Relaxed structures: C2/c LuNbO4(010) on P42/mmc PtS(112)

3 cells of LuNbO4(010) on 2 of PtS(112), with [001] along [1-10]; the film is strained by +3.6% and −3.9% in the plane and +0.4% along its normal. The learned potential PET-MAD placed the film on the substrate, for up to three pairs of terminations. DFT then relaxed up to 6 Å on each side of the interface, with the rest of the substrate held and the rest of the film rigid, and the same atoms of each slab alone.

The interface (24 Lu, 24 Nb, 96 O, 48 Pt and 48 S atoms), relaxed in r2SCAN+rVV10:
240
Lattice="4.9164 0 0 0 15.7024 0 0 0 57.6" pbc="T T F"
S 0.08 3.811 6.947
S 0.08 11.662 6.947
S 2.361 7.736 6.957
S 2.361 15.587 6.957
Pt 1.019 1.764 7.261
Pt 1.428 5.686 7.26
Pt 1.019 9.615 7.261
Pt 1.428 13.537 7.26
Pt 3.742 0.463 8.741
Pt 3.626 4.387 8.739
Pt 3.742 8.314 8.741
Pt 3.626 12.238 8.739
S 2.486 2.386 8.84
S 4.88 6.31 8.843
S 2.486 10.238 8.84
S 4.88 14.161 8.843
S 0.01 0.881 10.723
Pt 1.26 2.822 10.749
S 2.446 4.805 10.723
S 0.01 8.732 10.723
Pt 1.26 10.673 10.749
S 2.446 12.656 10.723
Pt 1.195 6.747 10.75
Pt 1.195 14.598 10.75
Pt 3.687 1.308 12.625
S 0 3.27 12.625
Pt 3.687 5.233 12.625
S 2.458 7.196 12.625
Pt 3.687 9.159 12.625
S 0 11.122 12.625
Pt 3.687 13.084 12.625
S 2.458 15.047 12.625
S 2.458 1.731 14.541
Pt 1.229 3.694 14.541
S 0 5.657 14.541
Pt 1.229 7.62 14.541
S 2.458 9.582 14.541
Pt 1.229 11.545 14.541
S 0 13.508 14.541
Pt 1.229 15.471 14.541
S 0 0.192 16.458
Pt 3.687 2.155 16.458
S 2.458 4.117 16.458
Pt 3.687 6.08 16.458
S 0 8.043 16.458
Pt 3.687 10.006 16.458
S 2.458 11.969 16.458
Pt 3.687 13.931 16.458
Pt 1.229 0.615 18.374
S 0 2.578 18.374
Pt 1.229 4.541 18.374
S 2.458 6.504 18.374
Pt 1.229 8.466 18.374
S 0 10.429 18.374
Pt 1.229 12.392 18.374
S 2.458 14.355 18.374
S 2.458 1.039 20.291
Pt 3.687 3.001 20.291
S 0 4.964 20.291
Pt 3.687 6.927 20.291
S 2.458 8.89 20.291
Pt 3.687 10.853 20.291
S 0 12.815 20.291
Pt 3.687 14.778 20.291
Pt 1.229 1.462 22.207
S 2.458 3.425 22.207
Pt 1.229 5.388 22.207
S 0 7.351 22.207
Pt 1.229 9.313 22.207
S 2.458 11.276 22.207
Pt 1.229 13.239 22.207
S 0 15.202 22.207
S 0.014 1.868 24.133
Pt 3.681 3.825 24.136
S 2.451 5.803 24.132
Pt 3.662 7.782 24.1
S 4.89 9.754 24.113
Pt 3.67 11.719 24.129
S 2.448 13.663 24.132
Pt 3.718 15.603 24.147
S 2.366 8.251 25.933
Pt 1.267 2.229 26.045
S 4.911 4.25 26.032
Pt 1.101 6.261 25.96
Pt 1.188 10.217 26.017
S 2.58 0.274 26.118
S 4.855 12.157 26.08
Pt 1.325 14.032 26.118
S 4.67 6.64 27.837
Pt 4.006 0.801 27.859
S 2.567 2.578 27.883
Pt 3.702 4.511 27.932
Pt 3.35 8.518 27.891
Pt 3.669 12.683 27.911
S 2.371 10.67 27.993
S 0.199 14.495 28.073
O 0.334 1.501 29.593
O 3.013 13.745 29.782
O 2.885 4.211 29.886
O 3.512 8.662 29.997
O 0.642 11.939 29.965
O 1.152 6.674 30.1
Nb 1.757 2.572 30.304
Lu 4.224 15.558 30.713
Lu 4.485 5.28 30.849
Lu 4.398 10.428 30.896
Nb 1.791 12.942 30.918
Nb 2.125 7.843 31.015
O 2.704 1.307 31.28
O 0.849 3.697 31.521
O 1.034 9.246 31.712
O 0.767 14.35 31.721
O 2.92 11.669 31.816
O 3.159 6.544 31.977
O 0.214 1.114 32.447
O 3.46 3.975 32.504
O 3.241 14.376 32.452
O 0.634 6.541 32.572
O 3.455 9.107 32.587
O 0.454 11.781 32.566
Nb 4.387 2.595 33.333
Nb 4.322 13.112 33.391
Lu 2.007 5.19 33.542
Nb 4.41 7.742 33.484
Lu 1.933 10.442 33.529
Lu 1.81 15.689 33.463
O 3.049 1.703 34.304
O 0.759 3.477 34.366
O 0.752 8.733 34.446
O 3.112 12.173 34.449
O 0.689 13.998 34.422
O 3.149 6.87 34.543
O 0.712 0.87 35.212
O 3.121 4.313 35.211
O 0.712 6.104 35.212
O 3.121 9.547 35.211
O 0.712 11.338 35.212
O 3.121 14.782 35.211
Lu 1.918 2.591 36.14
Lu 1.918 7.825 36.14
Lu 1.918 13.059 36.14
Nb 4.375 5.208 36.263
Nb 4.375 10.443 36.263
Nb 4.375 15.677 36.263
O 3.352 1.26 37.184
O 0.49 3.926 37.182
O 3.352 6.495 37.184
O 0.49 9.16 37.182
O 3.352 11.729 37.184
O 0.49 14.394 37.182
O 0.894 1.261 37.852
O 2.947 3.924 37.852
O 0.894 6.495 37.852
O 2.947 9.159 37.852
O 0.894 11.729 37.852
O 2.947 14.393 37.852
Nb 1.917 5.207 38.773
Nb 1.917 10.441 38.773
Nb 1.917 15.675 38.773
Lu 4.376 2.591 38.896
Lu 4.376 7.825 38.896
Lu 4.376 13.06 38.896
O 3.17 0.869 39.823
O 0.664 4.311 39.825
O 3.17 6.103 39.823
O 0.664 9.546 39.825
O 3.17 11.337 39.823
O 0.664 14.78 39.825
O 0.663 1.696 40.589
O 3.171 3.487 40.591
O 0.663 6.93 40.589
O 3.171 8.721 40.591
O 0.663 12.165 40.589
O 3.171 13.955 40.591
Lu 4.376 5.208 41.519
Lu 4.376 10.442 41.519
Lu 4.376 15.676 41.519
Nb 1.917 2.591 41.641
Nb 1.917 7.825 41.641
Nb 1.917 13.06 41.641
O 2.948 1.309 42.561
O 0.893 3.877 42.563
O 2.948 6.543 42.561
O 0.893 9.111 42.563
O 2.948 11.777 42.561
O 0.893 14.346 42.563
O 0.489 1.307 43.231
O 3.352 3.878 43.231
O 0.489 6.542 43.231
O 3.352 9.112 43.231
O 0.489 11.776 43.231
O 3.352 14.346 43.231
Nb 4.375 2.59 44.152
Nb 4.375 7.824 44.152
Nb 4.375 13.058 44.152
Lu 1.918 5.208 44.275
Lu 1.918 10.443 44.275
Lu 1.918 15.677 44.275
O 3.122 1.694 45.204
O 0.712 3.486 45.202
O 3.122 6.928 45.204
O 0.712 8.72 45.202
O 3.122 12.163 45.204
O 0.712 13.954 45.202
O 0.707 0.878 46.016
O 3.126 4.303 46.017
O 0.707 6.112 46.016
O 3.126 9.537 46.017
O 0.707 11.346 46.016
O 3.126 14.772 46.017
Lu 1.916 2.593 46.915
Lu 1.916 7.827 46.915
Lu 1.916 13.061 46.915
Nb 4.374 5.21 47.072
Nb 4.374 10.444 47.072
Nb 4.374 15.678 47.072
O 3.349 1.3 47.939
O 0.483 3.884 47.939
O 3.349 6.535 47.939
O 0.483 9.118 47.939
O 3.349 11.769 47.939
O 0.483 14.352 47.939
O 0.84 1.253 48.72
O 2.993 3.929 48.726
O 0.84 6.488 48.72
O 2.993 9.163 48.726
O 0.84 11.722 48.72
O 2.993 14.397 48.726
Lu 4.373 2.591 49.64
Nb 1.914 5.208 49.641
Lu 4.373 7.825 49.64
Nb 1.914 10.443 49.641
Lu 4.373 13.059 49.64
Nb 1.914 15.677 49.641
O 3.019 1.079 50.612
O 0.8 4.11 50.611
O 3.019 6.314 50.612
O 0.8 9.344 50.611
O 3.019 11.548 50.612
O 0.8 14.578 50.611

The strained slab of C2/c LuNbO4(010) alone (24 Lu, 24 Nb and 96 O atoms), relaxed in r2SCAN+rVV10:
144
Lattice="4.9164 0 0 0 15.7024 0 0 0 34.56" pbc="T T F"
O 0.787 1.488 6.943
O 3.037 3.656 6.943
O 0.787 6.722 6.943
O 3.037 8.89 6.943
O 0.787 11.956 6.943
O 3.037 14.124 6.943
Nb 1.912 2.571 7.909
Lu 4.371 5.189 7.916
Nb 1.912 7.806 7.909
Lu 4.371 10.423 7.916
Nb 1.912 13.04 7.909
Lu 4.371 15.657 7.916
O 2.974 1.26 8.814
O 0.851 3.882 8.815
O 2.974 6.494 8.814
O 0.851 9.117 8.815
O 2.974 11.728 8.814
O 0.851 14.351 8.815
O 0.472 1.253 9.588
O 3.353 3.89 9.588
O 0.472 6.488 9.588
O 3.353 9.125 9.588
O 0.472 11.722 9.588
O 3.353 14.359 9.588
Nb 4.373 2.574 10.472
Nb 4.373 7.808 10.472
Nb 4.373 13.042 10.473
Lu 1.914 5.19 10.59
Lu 1.914 10.424 10.59
Lu 1.914 15.658 10.59
O 3.113 1.661 11.505
O 0.716 3.485 11.506
O 3.113 6.895 11.505
O 0.716 8.719 11.506
O 3.113 12.129 11.505
O 0.716 13.953 11.506
O 0.71 0.851 12.286
O 3.119 4.295 12.284
O 0.71 6.085 12.286
O 3.119 9.529 12.284
O 0.71 11.32 12.286
O 3.119 14.763 12.284
Lu 1.916 2.572 13.214
Lu 1.916 7.806 13.214
Lu 1.916 13.04 13.214
Nb 4.373 5.19 13.336
Nb 4.373 10.424 13.336
Nb 4.373 15.658 13.336
O 3.35 1.242 14.258
O 0.488 3.907 14.256
O 3.35 6.476 14.258
O 0.488 9.141 14.256
O 3.35 11.71 14.258
O 0.488 14.375 14.256
O 0.892 1.242 14.926
O 2.945 3.906 14.926
O 0.892 6.476 14.926
O 2.945 9.14 14.926
O 0.892 11.71 14.926
O 2.945 14.374 14.926
Nb 1.915 5.188 15.847
Nb 1.915 10.423 15.847
Nb 1.915 15.657 15.847
Lu 4.374 2.573 15.97
Lu 4.374 7.807 15.97
Lu 4.374 13.041 15.97
O 3.168 0.851 16.897
O 0.662 4.293 16.899
O 3.168 6.085 16.897
O 0.662 9.527 16.899
O 3.168 11.319 16.897
O 0.662 14.761 16.899
O 0.661 1.678 17.663
O 3.169 3.468 17.664
O 0.661 6.912 17.663
O 3.169 8.703 17.664
O 0.661 12.146 17.663
O 3.169 13.937 17.664
Lu 4.374 5.189 18.592
Lu 4.374 10.423 18.592
Lu 4.374 15.658 18.592
Nb 1.915 2.573 18.715
Nb 1.915 7.807 18.715
Nb 1.915 13.041 18.715
O 2.946 1.29 19.634
O 0.891 3.859 19.636
O 2.946 6.524 19.634
O 0.891 9.093 19.636
O 2.946 11.758 19.634
O 0.891 14.327 19.636
O 0.487 1.289 20.304
O 3.35 3.859 20.304
O 0.487 6.523 20.304
O 3.35 9.093 20.304
O 0.487 11.757 20.304
O 3.35 14.328 20.304
Nb 4.373 2.571 21.226
Nb 4.373 7.806 21.226
Nb 4.373 13.04 21.226
Lu 1.916 5.19 21.349
Lu 1.916 10.424 21.349
Lu 1.916 15.658 21.349
O 3.12 1.676 22.277
O 0.71 3.468 22.275
O 3.12 6.91 22.277
O 0.71 8.702 22.275
O 3.12 12.144 22.277
O 0.71 13.936 22.275
O 0.705 0.859 23.09
O 3.125 4.285 23.09
O 0.705 6.093 23.09
O 3.125 9.519 23.09
O 0.705 11.328 23.09
O 3.125 14.753 23.09
Lu 1.914 2.575 23.988
Lu 1.914 7.809 23.988
Lu 1.914 13.043 23.988
Nb 4.372 5.191 24.145
Nb 4.372 10.426 24.145
Nb 4.372 15.66 24.145
O 3.347 1.282 25.013
O 0.481 3.865 25.012
O 3.347 6.516 25.013
O 0.481 9.1 25.012
O 3.347 11.75 25.013
O 0.481 14.334 25.012
O 0.838 1.235 25.794
O 2.991 3.91 25.799
O 0.838 6.469 25.794
O 2.991 9.144 25.799
O 0.838 11.703 25.794
O 2.991 14.378 25.799
Lu 4.371 2.573 26.714
Nb 1.912 5.19 26.715
Lu 4.371 7.807 26.714
Nb 1.912 10.424 26.715
Lu 4.371 13.041 26.714
Nb 1.912 15.658 26.715
O 3.017 1.061 27.686
O 0.798 4.091 27.685
O 3.017 6.295 27.686
O 0.798 9.325 27.685
O 3.017 11.529 27.686
O 0.798 14.56 27.685
